Relaxed structures: P-31c Ti3O(0001) on Fd-3m Si(111)

4 cells of Ti3O(0001) on 7 of Si(111), with [2-1-10] along [2-31]; the film is strained by −0.9% and −0.9% in the plane and +0.6% along its normal. The learned potential PET-MAD placed the film on the substrate, for up to three pairs of terminations. DFT then relaxed up to 6 Å on each side of the interface, with the rest of the substrate held and the rest of the film rigid, and the same atoms of each slab alone.

The interface (7 H, 24 O, 112 Si and 72 Ti atoms), relaxed in r2SCAN+rVV10:
215
Lattice="-1.9202 9.9774 0 -7.6806 -6.6516 0 0 0 51.84" pbc="T T F"
H -5.749 -3.32 6.55
H -7.669 0.006 6.55
H -3.829 0.006 6.55
H -9.589 3.332 6.55
H -5.749 3.332 6.55
H -1.909 3.332 6.55
H -3.829 6.657 6.55
Si -5.752 -3.322 8.044
Si -7.672 0.004 8.044
Si -3.832 0.004 8.044
Si -9.592 3.33 8.044
Si -5.752 3.33 8.044
Si -1.911 3.33 8.044
Si -3.832 6.655 8.044
Si -7.673 -2.215 8.8
Si -3.833 -2.215 8.8
Si -5.753 1.111 8.8
Si -1.913 1.111 8.8
Si -7.673 4.437 8.8
Si -3.833 4.437 8.8
Si -1.912 7.763 8.8
Si -7.671 -2.214 11.149
Si -3.831 -2.214 11.149
Si -5.751 1.112 11.149
Si -1.911 1.112 11.149
Si -7.671 4.438 11.149
Si -3.831 4.438 11.149
Si -1.911 7.764 11.149
Si -7.671 -4.431 11.928
Si -5.751 -1.106 11.928
Si -1.911 -1.106 11.928
Si -7.671 2.22 11.928
Si -3.831 2.22 11.928
Si -5.751 5.546 11.928
Si -1.91 5.546 11.928
Si -7.681 -4.434 14.275
Si -5.76 -1.109 14.275
Si -1.92 -1.109 14.275
Si -7.681 2.217 14.275
Si -3.84 2.217 14.275
Si -5.76 5.543 14.275
Si -1.92 5.543 14.275
Si -5.76 -3.326 15.059
Si -7.681 0 15.059
Si -3.84 0 15.059
Si 0 0 15.059
Si -5.76 3.326 15.059
Si -1.92 3.326 15.059
Si -3.84 6.652 15.059
Si -5.76 -3.326 17.411
Si -7.681 0 17.411
Si -3.84 0 17.411
Si 0 0 17.411
Si -5.76 3.326 17.411
Si -1.92 3.326 17.411
Si -3.84 6.652 17.411
Si -7.681 -2.217 18.195
Si -3.84 -2.217 18.195
Si -5.76 1.109 18.195
Si -1.92 1.109 18.195
Si -7.681 4.434 18.195
Si -3.84 4.434 18.195
Si -1.92 7.76 18.195
Si -7.681 -2.217 20.546
Si -3.84 -2.217 20.546
Si -5.76 1.109 20.546
Si -1.92 1.109 20.546
Si -7.681 4.434 20.546
Si -3.84 4.434 20.546
Si -1.92 7.76 20.546
Si -7.681 -4.434 21.33
Si -5.76 -1.109 21.33
Si -1.92 -1.109 21.33
Si -7.681 2.217 21.33
Si -3.84 2.217 21.33
Si -5.76 5.543 21.33
Si -1.92 5.543 21.33
Si -7.681 -4.434 23.682
Si -5.76 -1.109 23.682
Si -1.92 -1.109 23.682
Si -7.681 2.217 23.682
Si -3.84 2.217 23.682
Si -5.76 5.543 23.682
Si -1.92 5.543 23.682
Si -5.76 -3.326 24.466
Si -7.681 0 24.466
Si -3.84 0 24.466
Si 0 0 24.466
Si -5.76 3.326 24.466
Si -1.92 3.326 24.466
Si -3.84 6.652 24.466
Si -3.838 -0.101 26.795
Si -7.719 -0.011 26.829
Si -9.577 3.301 26.829
Si -5.852 3.372 26.793
Si -1.841 3.377 26.792
Si -3.836 6.687 26.829
Si -5.763 -3.327 26.922
Si -5.745 1.115 27.339
Si -1.937 1.12 27.342
Si -3.846 4.415 27.341
Si -1.923 7.759 27.712
Si -3.815 -2.286 27.791
Si -7.643 -2.16 27.783
Si -7.754 4.44 27.788
Si -5.667 1.15 29.606
Si -1.998 1.174 29.609
Si -3.864 4.329 29.607
Si -1.931 7.757 30.141
Si -7.584 -1.944 30.249
Si -3.676 -2.449 30.267
Si -7.972 4.399 30.26
Si -8.066 -4.22 30.633
Si -5.395 -0.874 30.622
Si -3.84 2.214 30.56
Si -5.753 5.099 30.632
Si -1.915 -0.857 30.668
Si -7.485 2.086 30.65
Si -2.149 5.433 30.656
Ti -8.158 0.364 32.455
Ti -5.284 1.167 32.479
Ti -2.22 1.478 32.478
Ti -4.016 3.99 32.476
Ti -3.289 6.88 32.468
Ti -2.005 9.361 32.476
Ti -3.487 -1.074 32.674
Ti -6.868 3.536 32.669
Ti -1.178 4.172 32.673
Ti -6.874 -4.531 32.775
Ti -6.241 -1.78 32.761
Ti -6.085 6.275 32.78
Ti -6.418 -0.025 34.798
Ti -3.599 0.574 34.816
Ti -0.623 1.098 34.81
Ti -8.303 2.207 34.758
Ti -5.38 2.822 34.816
Ti -2.548 3.237 34.814
Ti -4.481 5.553 34.811
Ti -1.612 6.083 34.755
Ti -3.532 8.318 34.76
Ti -7.377 -2.795 34.953
Ti -4.489 -2.204 34.956
Ti -7.342 4.973 34.955
O -1.922 7.756 36.027
O -7.707 -1.089 36.091
O -4.823 -0.53 36.116
O -3.844 2.21 36.094
O -0.98 2.737 36.119
O -8.657 3.838 36.095
O -5.729 4.431 36.121
O -4.769 7.205 36.096
Ti -8.035 0.54 37.344
Ti -3.194 6.677 37.345
Ti -2.223 9.394 37.345
Ti -7.072 -4.475 37.369
Ti -6.099 -1.628 37.369
Ti -3.217 -1.125 37.354
Ti -5.109 1.1 37.355
Ti -2.251 1.672 37.356
Ti -7.044 3.336 37.354
Ti -4.175 3.857 37.356
Ti -1.273 4.422 37.352
Ti -6.044 6.084 37.37
Ti -7.344 -2.766 39.579
Ti -4.481 -2.251 39.578
Ti -6.426 0.001 39.579
Ti -3.504 0.56 39.579
Ti -0.64 1.075 39.578
Ti -8.304 2.223 39.579
Ti -5.441 2.738 39.578
Ti -2.585 3.327 39.579
Ti -7.386 4.99 39.579
Ti -4.464 5.548 39.579
Ti -1.6 6.064 39.578
Ti -3.546 8.316 39.579
O -5.763 -3.333 40.84
O -7.685 -1.118 40.848
O -1.923 -0.008 40.84
O -6.723 1.655 40.84
O -3.844 2.208 40.848
O -8.645 3.871 40.848
O -2.883 4.981 40.84
O -4.804 7.197 40.848
Ti -7.022 -4.448 42.09
Ti -6.095 -1.684 42.091
Ti -3.182 -1.122 42.09
Ti -7.983 0.541 42.09
Ti -5.128 1.118 42.09
Ti -2.255 1.642 42.091
Ti -7.055 3.304 42.091
Ti -4.142 3.866 42.09
Ti -1.288 4.444 42.09
Ti -6.088 6.107 42.09
Ti -3.215 6.63 42.091
Ti -2.248 9.432 42.09
Ti -7.424 -2.757 44.356
Ti -4.44 -2.179 44.355
Ti -6.393 -0.068 44.357
Ti -3.584 0.569 44.356
Ti -0.6 1.147 44.355
Ti -8.384 2.232 44.356
Ti -5.4 2.81 44.355
Ti -2.553 3.258 44.357
Ti -7.353 4.921 44.357
Ti -4.544 5.558 44.356
Ti -1.56 6.135 44.355
Ti -3.513 8.246 44.357
O -7.687 -1.116 45.311
O -4.806 -0.559 45.314
O -3.846 2.209 45.311
O -0.966 2.766 45.314
O -8.647 3.872 45.311
O -5.766 4.429 45.314
O -4.807 7.198 45.311
O -1.926 7.755 45.314

The strained slab of P-31c Ti3O(0001) alone (24 O and 72 Ti atoms), relaxed in r2SCAN+rVV10:
96
Lattice="-1.9202 9.9774 0 -7.6806 -6.6516 0 0 0 25.92" pbc="T T F"
Ti -7.042 -4.436 6.615
Ti -6.084 -1.685 6.612
Ti -3.202 -1.111 6.616
Ti -8.002 0.552 6.616
Ti -5.143 1.1 6.628
Ti -2.244 1.642 6.613
Ti -7.045 3.304 6.613
Ti -4.162 3.878 6.615
Ti -1.304 4.425 6.629
Ti -6.104 6.089 6.628
Ti -3.204 6.631 6.612
Ti -2.262 9.414 6.629
Ti -7.401 -2.77 8.8
Ti -4.467 -2.202 8.801
Ti -6.407 -0.045 8.8
Ti -3.56 0.555 8.8
Ti -0.626 1.124 8.8
Ti -8.361 2.218 8.8
Ti -5.427 2.787 8.8
Ti -2.567 3.281 8.801
Ti -7.367 4.943 8.8
Ti -4.521 5.544 8.8
Ti -1.586 6.113 8.8
Ti -3.527 8.269 8.8
O -7.694 -1.119 10.074
O -4.812 -0.562 10.076
O -3.854 2.206 10.074
O -0.972 2.764 10.076
O -8.654 3.869 10.074
O -5.772 4.427 10.076
O -4.813 7.195 10.074
O -1.932 7.752 10.076
Ti -7.073 -4.46 11.338
Ti -6.096 -1.647 11.338
Ti -3.233 -1.134 11.338
Ti -8.033 0.529 11.337
Ti -5.111 1.09 11.338
Ti -2.255 1.679 11.338
Ti -7.056 3.342 11.338
Ti -4.193 3.855 11.338
Ti -1.271 4.416 11.338
Ti -6.071 6.079 11.338
Ti -3.215 6.668 11.338
Ti -2.231 9.405 11.338
Ti -7.353 -2.769 13.558
Ti -4.49 -2.253 13.556
Ti -6.435 -0.002 13.557
Ti -3.513 0.557 13.558
Ti -0.649 1.072 13.556
Ti -8.313 2.22 13.558
Ti -5.45 2.735 13.556
Ti -2.595 3.324 13.557
Ti -7.395 4.987 13.557
Ti -4.473 5.545 13.558
Ti -1.609 6.061 13.556
Ti -3.555 8.313 13.557
O -5.772 -3.336 14.819
O -7.694 -1.121 14.827
O -1.932 -0.011 14.819
O -6.732 1.652 14.819
O -3.853 2.205 14.827
O -8.654 3.868 14.827
O -2.892 4.978 14.819
O -4.814 7.194 14.827
Ti -7.032 -4.451 16.068
Ti -6.104 -1.687 16.07
Ti -3.191 -1.125 16.068
Ti -7.992 0.538 16.068
Ti -5.137 1.115 16.069
Ti -2.264 1.639 16.07
Ti -7.064 3.301 16.07
Ti -4.152 3.863 16.068
Ti -1.297 4.441 16.069
Ti -6.097 6.104 16.069
Ti -3.224 6.627 16.07
Ti -2.257 9.43 16.069
Ti -7.433 -2.76 18.335
Ti -4.449 -2.182 18.334
Ti -6.402 -0.071 18.336
Ti -3.593 0.566 18.335
Ti -0.609 1.144 18.334
Ti -8.393 2.229 18.335
Ti -5.409 2.807 18.334
Ti -2.562 3.255 18.336
Ti -7.363 4.918 18.336
Ti -4.553 5.555 18.335
Ti -1.569 6.132 18.334
Ti -3.522 8.243 18.336
O -7.696 -1.119 19.29
O -4.815 -0.562 19.293
O -3.856 2.207 19.29
O -0.975 2.763 19.293
O -8.656 3.869 19.29
O -5.775 4.426 19.293
O -4.816 7.195 19.29
O -1.935 7.752 19.293

The interface (7 H, 24 O, 112 Si and 72 Ti atoms), relaxed in r2SCAN+rVV10:
215
Lattice="-1.9202 9.9774 0 -7.6806 -6.6516 0 0 0 53.76" pbc="T T F"
H -5.749 -3.32 7.173
H -7.669 0.006 7.173
H -3.829 0.006 7.173
H -9.589 3.332 7.173
H -5.749 3.332 7.173
H -1.909 3.332 7.173
H -3.829 6.657 7.173
Si -5.752 -3.322 8.667
Si -7.672 0.004 8.667
Si -3.832 0.004 8.667
Si -9.592 3.33 8.667
Si -5.752 3.33 8.667
Si -1.911 3.33 8.667
Si -3.832 6.655 8.667
Si -7.673 -2.215 9.423
Si -3.833 -2.215 9.423
Si -5.753 1.111 9.423
Si -1.913 1.111 9.423
Si -7.673 4.437 9.423
Si -3.833 4.437 9.423
Si -1.912 7.763 9.423
Si -7.671 -2.214 11.772
Si -3.831 -2.214 11.772
Si -5.751 1.112 11.772
Si -1.911 1.112 11.772
Si -7.671 4.438 11.772
Si -3.831 4.438 11.772
Si -1.911 7.764 11.772
Si -7.671 -4.431 12.551
Si -5.751 -1.106 12.551
Si -1.911 -1.106 12.551
Si -7.671 2.22 12.551
Si -3.831 2.22 12.551
Si -5.751 5.546 12.551
Si -1.91 5.546 12.551
Si -7.681 -4.434 14.898
Si -5.76 -1.109 14.898
Si -1.92 -1.109 14.898
Si -7.681 2.217 14.898
Si -3.84 2.217 14.898
Si -5.76 5.543 14.898
Si -1.92 5.543 14.898
Si -5.76 -3.326 15.682
Si -7.681 0 15.682
Si -3.84 0 15.682
Si 0 0 15.682
Si -5.76 3.326 15.682
Si -1.92 3.326 15.682
Si -3.84 6.652 15.682
Si -5.76 -3.326 18.034
Si -7.681 0 18.034
Si -3.84 0 18.034
Si 0 0 18.034
Si -5.76 3.326 18.034
Si -1.92 3.326 18.034
Si -3.84 6.652 18.034
Si -7.681 -2.217 18.818
Si -3.84 -2.217 18.818
Si -5.76 1.109 18.818
Si -1.92 1.109 18.818
Si -7.681 4.434 18.818
Si -3.84 4.434 18.818
Si -1.92 7.76 18.818
Si -7.681 -2.217 21.169
Si -3.84 -2.217 21.169
Si -5.76 1.109 21.169
Si -1.92 1.109 21.169
Si -7.681 4.434 21.169
Si -3.84 4.434 21.169
Si -1.92 7.76 21.169
Si -7.681 -4.434 21.953
Si -5.76 -1.109 21.953
Si -1.92 -1.109 21.953
Si -7.681 2.217 21.953
Si -3.84 2.217 21.953
Si -5.76 5.543 21.953
Si -1.92 5.543 21.953
Si -7.681 -4.434 24.305
Si -5.76 -1.109 24.305
Si -1.92 -1.109 24.305
Si -7.681 2.217 24.305
Si -3.84 2.217 24.305
Si -5.76 5.543 24.305
Si -1.92 5.543 24.305
Si -5.76 -3.326 25.089
Si -7.681 0 25.089
Si -3.84 0 25.089
Si 0 0 25.089
Si -5.76 3.326 25.089
Si -1.92 3.326 25.089
Si -3.84 6.652 25.089
Si -3.819 -0.05 27.411
Si -5.82 3.33 27.412
Si -1.893 3.372 27.412
Si -5.762 -3.324 27.48
Si -7.695 -0.004 27.461
Si -9.594 3.318 27.461
Si -3.842 6.664 27.462
Si -5.719 1.095 28.095
Si -1.933 1.152 28.095
Si -3.877 4.403 28.096
Si -7.668 -2.198 28.311
Si -3.832 -2.239 28.314
Si -7.708 4.438 28.314
Si -1.923 7.76 28.313
Si -5.62 1.08 30.395
Si -1.973 1.25 30.394
Si -3.944 4.323 30.396
Si -3.827 -2.267 30.727
Si -7.651 -2.175 30.721
Si -7.739 4.445 30.726
Si -1.926 7.761 30.779
Si -1.931 -0.928 31.196
Si -7.526 2.131 31.194
Si -2.076 5.446 31.191
Si -7.847 -4.419 31.497
Si -5.674 -0.976 31.497
Si -3.842 2.218 31.487
Si -5.695 5.397 31.501
O -1.923 -0.308 32.817
O -7.002 1.811 32.817
O -2.608 5.155 32.817
O -5.764 -3.329 33.05
Ti -5.215 1.134 33.755
Ti -2.226 1.575 33.758
Ti -4.098 3.932 33.756
Ti -6.995 -4.439 34.002
Ti -6.112 -1.709 34.002
Ti -3.265 -1.145 34.016
Ti -8.033 0.585 34.011
Ti -7.053 3.389 34.016
Ti -1.226 4.398 34.02
Ti -6.106 6.135 34.011
Ti -3.168 6.647 34.014
Ti -2.272 9.383 34.013
Ti -6.394 0.002 36.127
Ti -3.571 0.574 36.07
Ti -0.657 1.12 36.131
Ti -5.411 2.799 36.073
Ti -2.562 3.276 36.075
Ti -4.489 5.522 36.133
Ti -7.375 -2.771 36.224
Ti -4.48 -2.21 36.223
Ti -8.364 2.239 36.176
Ti -7.367 4.974 36.223
Ti -1.567 6.116 36.179
Ti -3.531 8.266 36.177
O -7.68 -1.095 37.429
O -4.803 -0.529 37.41
O -3.849 2.214 37.379
O -0.992 2.761 37.412
O -8.666 3.876 37.43
O -5.747 4.416 37.412
O -4.798 7.188 37.429
O -1.927 7.759 37.429
Ti -7.065 -4.455 38.679
Ti -6.095 -1.641 38.678
Ti -3.225 -1.129 38.679
Ti -8.025 0.533 38.679
Ti -5.104 1.101 38.678
Ti -2.255 1.685 38.678
Ti -7.055 3.348 38.678
Ti -4.185 3.859 38.679
Ti -1.264 4.427 38.678
Ti -6.064 6.09 38.678
Ti -3.215 6.674 38.678
Ti -2.224 9.416 38.678
Ti -7.361 -2.797 40.903
Ti -4.511 -2.213 40.905
Ti -6.391 0.015 40.904
Ti -3.521 0.528 40.903
Ti -0.671 1.112 40.905
Ti -8.321 2.191 40.903
Ti -5.471 2.775 40.905
Ti -2.55 3.341 40.904
Ti -7.351 5.004 40.904
Ti -4.481 5.517 40.903
Ti -1.631 6.101 40.905
Ti -3.511 8.33 40.904
O -5.767 -3.327 42.164
O -4.806 -0.555 42.173
O -1.927 -0.002 42.164
O -6.727 1.661 42.164
O -0.966 2.771 42.173
O -5.766 4.433 42.173
O -2.887 4.987 42.164
O -1.926 7.759 42.173
Ti -7.053 -4.417 43.415
Ti -6.07 -1.671 43.414
Ti -3.212 -1.091 43.415
Ti -8.013 0.572 43.415
Ti -5.142 1.092 43.415
Ti -2.229 1.654 43.414
Ti -7.03 3.317 43.414
Ti -4.172 3.898 43.415
Ti -1.301 4.418 43.415
Ti -6.102 6.081 43.415
Ti -3.189 6.643 43.414
Ti -2.262 9.406 43.415
Ti -7.407 -2.803 45.634
Ti -4.496 -2.158 45.626
Ti -6.359 -0.019 45.627
Ti -3.567 0.522 45.634
Ti -0.655 1.168 45.626
Ti -8.367 2.185 45.634
Ti -5.456 2.831 45.626
Ti -2.519 3.307 45.627
Ti -7.319 4.97 45.627
Ti -4.527 5.511 45.634
Ti -1.615 6.157 45.626
Ti -3.479 8.296 45.627
O -4.809 -0.551 46.643
O -0.969 2.775 46.643
O -5.769 4.438 46.643
O -1.929 7.764 46.643

The strained slab of P-31c Ti3O(0001) alone (24 O and 72 Ti atoms), relaxed in r2SCAN+rVV10:
96
Lattice="-1.9202 9.9774 0 -7.6806 -6.6516 0 0 0 26.88" pbc="T T F"
O -5.767 -3.328 6.602
O -1.928 -0.002 6.602
O -6.728 1.66 6.602
O -2.887 4.986 6.602
Ti -7.017 -4.409 7.592
Ti -6.086 -1.707 7.592
Ti -3.177 -1.084 7.592
Ti -7.978 0.579 7.592
Ti -5.171 1.125 7.591
Ti -2.247 1.619 7.593
Ti -7.047 3.282 7.592
Ti -4.136 3.905 7.592
Ti -1.329 4.45 7.592
Ti -6.13 6.113 7.592
Ti -3.206 6.607 7.592
Ti -2.29 9.439 7.591
Ti -7.387 -2.769 9.795
Ti -4.473 -2.205 9.796
Ti -6.405 -0.025 9.797
Ti -3.547 0.557 9.795
Ti -0.633 1.121 9.796
Ti -8.348 2.22 9.795
Ti -5.433 2.783 9.796
Ti -2.564 3.301 9.797
Ti -7.365 4.963 9.797
Ti -4.508 5.546 9.795
Ti -1.593 6.109 9.796
Ti -3.525 8.289 9.796
O -7.689 -1.112 11.064
O -4.807 -0.556 11.063
O -3.849 2.214 11.064
O -0.967 2.77 11.063
O -8.649 3.877 11.064
O -5.767 4.433 11.063
O -4.809 7.202 11.064
O -1.927 7.759 11.063
Ti -7.066 -4.455 12.325
Ti -6.096 -1.64 12.324
Ti -3.226 -1.129 12.325
Ti -8.026 0.534 12.325
Ti -5.106 1.102 12.324
Ti -2.256 1.686 12.324
Ti -7.057 3.349 12.324
Ti -4.186 3.86 12.325
Ti -1.265 4.428 12.324
Ti -6.066 6.091 12.324
Ti -3.216 6.674 12.324
Ti -2.225 9.416 12.324
Ti -7.363 -2.797 14.549
Ti -3.522 0.529 14.549
Ti -8.323 2.192 14.549
Ti -4.482 5.518 14.549
Ti -4.512 -2.213 14.55
Ti -6.392 0.016 14.55
Ti -0.672 1.113 14.55
Ti -5.472 2.776 14.55
Ti -2.552 3.342 14.55
Ti -7.352 5.005 14.55
Ti -1.632 6.102 14.55
Ti -3.512 8.331 14.55
O -5.768 -3.327 15.81
O -4.807 -0.555 15.819
O -1.928 -0.001 15.81
O -6.729 1.662 15.81
O -0.967 2.771 15.819
O -5.768 4.434 15.819
O -2.888 4.988 15.81
O -1.927 7.76 15.819
Ti -7.054 -4.416 17.061
Ti -6.071 -1.671 17.06
Ti -3.213 -1.091 17.061
Ti -8.014 0.572 17.061
Ti -5.143 1.093 17.061
Ti -2.231 1.655 17.06
Ti -7.031 3.318 17.06
Ti -4.173 3.898 17.061
Ti -1.303 4.418 17.061
Ti -6.103 6.081 17.061
Ti -3.191 6.644 17.06
Ti -2.263 9.407 17.061
Ti -7.409 -2.803 19.28
Ti -4.497 -2.157 19.272
Ti -6.36 -0.018 19.273
Ti -3.568 0.523 19.28
Ti -0.657 1.169 19.272
Ti -8.369 2.186 19.28
Ti -5.457 2.832 19.272
Ti -2.52 3.308 19.273
Ti -7.32 4.971 19.273
Ti -4.528 5.512 19.28
Ti -1.617 6.157 19.272
Ti -3.48 8.296 19.273
O -4.81 -0.55 20.288
O -0.97 2.776 20.288
O -5.77 4.439 20.288
O -1.93 7.765 20.288
